Relaxed structures from a DFT study of N on C's site next to a vacancy of Si in SiC (P63mc); 4H polytype

They can include metastable forms, forms that only their symmetry keeps from distorting, and reference structures, such as a clean host or a free molecule. Many lattices were held, and may come from another functional. Learned potentials proposed many of the starting structures, and made any amorphous part.

A supercell with the defect (47 C, 1 N and 47 Si atoms, charge -3), relaxed in r2SCAN:
95
Lattice="9.2337 5.3311 0 -9.2337 5.3311 0 0 5.3311 10.0772" pbc="T T T"
C -1.538 2.667 1.888
C 1.54 2.668 1.888
C -6.153 5.334 1.889
C -3.072 5.335 1.896
C 0.001 5.329 1.89
C 3.074 5.335 1.896
C 6.155 5.334 1.888
C -4.613 8.001 1.888
C -1.522 8.006 1.863
C 1.523 8.006 1.864
C 4.615 8.001 1.888
C 0.001 10.662 2.043
Si 0.002 1.729 2.492
Si -1.535 4.43 2.516
Si 1.538 4.43 2.517
Si -4.624 4.451 2.511
Si 4.627 4.45 2.512
Si -6.163 7.105 2.511
Si -3.065 7.118 2.505
Si 0.001 7.111 2.515
Si 3.068 7.118 2.505
Si 6.167 7.105 2.51
Si -1.494 9.808 2.493
Si 1.498 9.808 2.495
C -1.536 4.445 4.416
C 1.539 4.445 4.416
C -6.156 7.107 4.419
C -3.074 7.107 4.406
C 0.001 7.105 4.417
C 3.078 7.107 4.406
C 6.159 7.107 4.418
C -4.618 9.771 4.41
C -1.562 9.759 4.421
C 1.566 9.759 4.422
C 4.621 9.771 4.41
C 0.002 12.466 4.427
Si -3.076 5.329 5.039
Si 3.078 5.329 5.039
Si -7.702 8.001 5.048
Si -4.614 7.995 5.04
Si -1.54 8.004 5.047
Si 1.542 8.003 5.047
Si 4.617 7.995 5.039
Si 7.705 8.001 5.047
Si -3.075 10.653 5.044
Si 0.001 10.662 4.993
Si 3.078 10.654 5.044
Si 0.001 5.327 5.07
C -4.609 7.993 6.93
C -1.531 7.995 6.917
C 1.533 7.994 6.917
C 4.61 7.993 6.929
C -6.152 10.654 6.91
C -3.082 10.663 6.931
C 0 10.664 6.912
C 3.082 10.663 6.932
C 6.153 10.654 6.911
C -1.542 13.329 6.937
C 1.542 13.33 6.937
C 0 5.315 6.957
Si -1.546 6.222 7.622
Si 1.545 6.222 7.623
Si -6.155 8.893 7.558
Si -3.066 8.88 7.573
Si 0 8.881 7.555
Si 3.065 8.88 7.574
Si 6.155 8.892 7.558
Si -4.628 11.547 7.576
Si -1.538 11.546 7.561
Si 1.536 11.547 7.561
Si 4.625 11.546 7.576
Si -0.001 14.208 7.601
N -0.001 13.948 9.345
C -1.692 6.306 9.389
C 1.692 6.306 9.388
C -6.183 8.894 9.449
C 0.002 8.887 9.448
C 6.183 8.893 9.449
C -3.09 8.918 9.463
C 3.092 8.919 9.464
C -1.539 11.541 9.457
C 1.538 11.543 9.459
C -4.59 11.554 9.467
C 4.588 11.554 9.465
Si -1.499 13.335 10.043
Si 1.5 13.337 10.044
Si -1.539 7.945 10.053
Si 1.542 7.947 10.053
Si -4.622 8.002 10.065
Si 4.625 8.002 10.066
Si 0.001 10.648 10.068
Si -6.198 10.701 10.057
Si -3.074 10.67 10.075
Si 3.075 10.67 10.075
Si 6.198 10.7 10.057

A supercell with the defect (47 C, 1 N and 47 Si atoms, charge -3), relaxed in HSE06:
95
Lattice="9.2337 5.3311 0 -9.2337 5.3311 0 0 5.3311 10.0772" pbc="T T T"
C -1.538 2.667 1.888
C 1.54 2.668 1.888
C -6.152 5.334 1.89
C -3.072 5.335 1.896
C 0.001 5.329 1.891
C 3.074 5.335 1.897
C 6.155 5.333 1.889
C -4.613 8.001 1.889
C -1.522 8.006 1.863
C 1.523 8.007 1.864
C 4.615 8.001 1.888
C 0.001 10.663 2.051
Si 0.002 1.73 2.495
Si -1.535 4.43 2.516
Si 1.538 4.431 2.517
Si -4.624 4.451 2.511
Si 4.627 4.45 2.512
Si -6.163 7.105 2.511
Si -3.064 7.118 2.504
Si 0.001 7.111 2.515
Si 3.068 7.119 2.504
Si 6.167 7.105 2.51
Si -1.495 9.808 2.496
Si 1.499 9.808 2.497
C -1.536 4.445 4.415
C 1.539 4.444 4.416
C -6.155 7.106 4.419
C -3.074 7.107 4.406
C 0.001 7.104 4.416
C 3.078 7.107 4.406
C 6.159 7.106 4.418
C -4.618 9.77 4.41
C -1.564 9.758 4.422
C 1.567 9.758 4.423
C 4.621 9.77 4.41
C 0.002 12.467 4.428
Si -3.076 5.329 5.038
Si 3.078 5.329 5.038
Si -7.701 8.001 5.048
Si -4.614 7.995 5.04
Si -1.54 8.003 5.047
Si 1.542 8.002 5.046
Si 4.617 7.995 5.039
Si 7.704 8 5.047
Si -3.076 10.653 5.045
Si 0.001 10.662 4.989
Si 3.078 10.654 5.045
Si 0.001 5.326 5.07
C -4.609 7.993 6.931
C -1.531 7.995 6.916
C 1.533 7.994 6.916
C 4.61 7.993 6.93
C -6.152 10.654 6.91
C -3.083 10.662 6.932
C 0 10.663 6.91
C 3.082 10.662 6.933
C 6.153 10.654 6.91
C -1.543 13.328 6.938
C 1.543 13.329 6.938
C 0 5.315 6.956
Si -1.547 6.222 7.62
Si 1.546 6.222 7.62
Si -6.155 8.893 7.558
Si -3.065 8.879 7.574
Si 0 8.881 7.555
Si 3.065 8.879 7.575
Si 6.154 8.892 7.559
Si -4.629 11.547 7.577
Si -1.538 11.546 7.56
Si 1.536 11.546 7.561
Si 4.626 11.546 7.577
Si -0.001 14.207 7.601
N -0.001 13.943 9.343
C -1.697 6.309 9.387
C 1.696 6.309 9.385
C -6.182 8.894 9.449
C 0.002 8.887 9.448
C 6.182 8.893 9.449
C -3.09 8.919 9.464
C 3.092 8.92 9.464
C -1.538 11.54 9.457
C 1.538 11.543 9.458
C -4.589 11.554 9.467
C 4.587 11.554 9.466
Si -1.499 13.334 10.042
Si 1.499 13.335 10.042
Si -1.54 7.947 10.052
Si 1.543 7.949 10.052
Si -4.622 8.003 10.065
Si 4.625 8.003 10.066
Si 0.001 10.648 10.068
Si -6.195 10.701 10.056
Si -3.073 10.67 10.075
Si 3.075 10.67 10.075
Si 6.195 10.701 10.057

A supercell with the defect (47 C, 1 N and 47 Si atoms, charge -3), relaxed in PBEsol:
95
Lattice="9.2337 5.3311 0 -9.2337 5.3311 0 0 5.3311 10.0772" pbc="T T T"
Si -3.072 5.34 -0.001
Si 3.074 5.34 -0.001
C -1.538 2.667 1.887
C 1.54 2.669 1.888
C -6.151 5.333 1.89
C -3.071 5.335 1.896
C 0.001 5.33 1.89
C 3.074 5.335 1.897
C 6.154 5.333 1.888
C -4.614 8.001 1.889
C -1.523 8.006 1.863
C 1.524 8.007 1.864
C 4.616 8.001 1.888
C 0.002 10.663 2.029
Si 0.002 1.733 2.491
Si -1.534 4.431 2.516
Si 1.538 4.432 2.517
Si 4.626 4.45 2.513
Si -4.622 4.451 2.513
Si -6.163 7.106 2.512
Si -3.065 7.118 2.505
Si 0.001 7.112 2.515
Si 3.068 7.119 2.505
Si 6.167 7.105 2.511
Si -1.497 9.806 2.491
Si 1.502 9.807 2.495
C -1.535 4.445 4.414
C 1.539 4.445 4.415
C -6.156 7.106 4.419
C -3.074 7.106 4.406
C 0.001 7.104 4.415
C 3.078 7.107 4.406
C 6.16 7.106 4.418
C -4.618 9.77 4.41
C -1.563 9.759 4.417
C 1.567 9.758 4.419
C 4.622 9.77 4.41
C 0.003 12.466 4.423
Si -3.075 5.329 5.038
Si 3.078 5.329 5.038
Si -7.701 8.002 5.048
Si -4.614 7.995 5.041
Si -1.54 8.003 5.046
Si 1.541 8.002 5.046
Si 4.617 7.995 5.04
Si 7.704 8.001 5.047
Si -3.076 10.653 5.045
Si 0.001 10.662 4.987
Si 3.079 10.654 5.046
Si 0.001 5.327 5.068
C -4.608 7.992 6.932
C -1.53 7.993 6.917
C 1.531 7.992 6.917
C 4.609 7.993 6.931
C -6.155 10.654 6.911
C -3.084 10.662 6.933
C 0 10.664 6.907
C 3.082 10.662 6.934
C 6.155 10.654 6.911
C -1.542 13.329 6.938
C 1.542 13.33 6.938
C 0 5.315 6.952
Si -1.544 6.22 7.618
Si 1.543 6.221 7.619
Si -6.154 8.892 7.559
Si -3.064 8.878 7.574
Si 0 8.882 7.555
Si 3.064 8.878 7.575
Si 6.154 8.891 7.559
Si -4.632 11.547 7.579
Si -1.538 11.546 7.56
Si 1.535 11.547 7.561
Si 4.628 11.546 7.578
Si -0.001 14.21 7.598
N -0.001 13.959 9.348
C -1.681 6.299 9.394
C 1.679 6.3 9.394
C 0.002 8.889 9.449
C -6.18 8.894 9.45
C -3.086 8.916 9.464
C 3.09 8.917 9.465
C 6.179 8.892 9.45
C -1.538 11.543 9.457
C 1.538 11.546 9.459
C -4.594 11.552 9.469
C 4.591 11.552 9.467
Si -1.501 13.337 10.043
Si 1.501 13.339 10.044
Si -1.537 7.948 10.054
Si -4.619 8.001 10.065
Si 1.54 7.95 10.054
Si 4.623 8.001 10.067
Si -6.196 10.698 10.059
Si 0.001 10.651 10.068
Si 6.196 10.697 10.059

A supercell with the defect (47 C, 1 N and 47 Si atoms, charge -3), relaxed in RPBE:
95
Lattice="9.2337 5.3311 0 -9.2337 5.3311 0 0 5.3311 10.0772" pbc="T T T"
C -1.537 2.667 1.887
C 1.54 2.668 1.888
C -6.152 5.333 1.89
C -3.071 5.335 1.896
C 0.001 5.33 1.89
C 3.074 5.335 1.897
C 6.154 5.333 1.888
C -4.614 8.001 1.889
C -1.523 8.007 1.863
C 1.524 8.008 1.864
C 4.616 8.001 1.888
C 0.001 10.663 2.017
Si 0.002 1.73 2.491
Si -1.534 4.431 2.516
Si 1.538 4.431 2.517
Si -4.623 4.451 2.513
Si 4.626 4.45 2.513
Si -6.163 7.106 2.512
Si -3.065 7.119 2.505
Si 0.001 7.112 2.515
Si 3.068 7.119 2.505
Si 6.167 7.105 2.51
Si -1.495 9.807 2.491
Si 1.499 9.808 2.494
C -1.535 4.445 4.414
C 1.539 4.445 4.415
C -6.156 7.107 4.419
C -3.074 7.107 4.406
C 0.001 7.104 4.415
C 3.078 7.107 4.406
C 6.16 7.106 4.418
C -4.619 9.771 4.41
C -1.563 9.759 4.417
C 1.566 9.758 4.418
C 4.622 9.771 4.41
C 0.003 12.466 4.422
Si -3.075 5.329 5.038
Si 3.078 5.329 5.038
Si -7.702 8.002 5.047
Si -4.614 7.996 5.041
Si -1.54 8.003 5.046
Si 1.541 8.002 5.046
Si 4.617 7.995 5.04
Si 7.704 8.001 5.046
Si -3.076 10.653 5.045
Si 0.001 10.662 4.987
Si 3.078 10.654 5.045
Si 0.001 5.327 5.069
C -4.609 7.992 6.932
C -1.53 7.993 6.918
C 1.532 7.992 6.918
C 4.609 7.993 6.93
C -6.155 10.655 6.912
C -3.084 10.663 6.933
C 0 10.664 6.907
C 3.082 10.662 6.934
C 6.155 10.654 6.912
C -1.542 13.329 6.938
C 1.542 13.33 6.938
C 0 5.316 6.954
Si -1.544 6.22 7.622
Si 1.543 6.221 7.623
Si -6.154 8.892 7.559
Si -3.064 8.878 7.574
Si 0 8.882 7.555
Si 3.064 8.878 7.575
Si 6.154 8.891 7.559
Si -4.631 11.547 7.578
Si -1.537 11.546 7.56
Si 1.535 11.547 7.561
Si 4.628 11.546 7.578
Si -0.001 14.211 7.6
C -1.668 6.292 9.4
C 1.667 6.293 9.399
C 0.002 8.888 9.449
N -0.001 13.975 9.354
C -6.18 8.894 9.451
C -3.085 8.915 9.464
C 3.089 8.916 9.465
C 6.18 8.893 9.45
C -1.538 11.544 9.457
C 1.537 11.546 9.458
C -4.594 11.553 9.469
C 4.592 11.552 9.466
Si -1.501 13.338 10.044
Si 1.501 13.34 10.045
Si -1.536 7.944 10.053
Si 1.54 7.947 10.053
Si -4.62 8.002 10.065
Si 4.623 8.002 10.066
Si 0.001 10.65 10.068
Si -6.199 10.699 10.059
Si -3.073 10.67 10.076
Si 3.074 10.671 10.076
Si 6.199 10.699 10.058
